Relaxed crystal structures

Pt4SeS3 (P-4m2), relaxed in r2SCAN+rVV10:
{"group": "P-4m2", "cell": {"a": 3.513, "c": 12.406}, "sites": [["Pt", "2g", 0, 0.5, 0.1331], ["Pt", "2g", 0, 0.5, 0.6221], ["Se", "1a", 0, 0, 0], ["S", "1d", 0, 0, 0.5], ["S", "2e", 0, 0, 0.2557]]}

Tl4Te3Se (I4/mcm), relaxed in r2SCAN+rVV10:
{"group": "I4/mcm", "cell": {"a": 12.895, "c": 5.982}, "sites": [["Tl", "16k", 0.0779, 0.2188, 0], ["Te", "4d", 0, 0.5, 0], ["Te", "8h", 0.1642, 0.6642, 0], ["Se", "4a", 0, 0, 0.25]]}
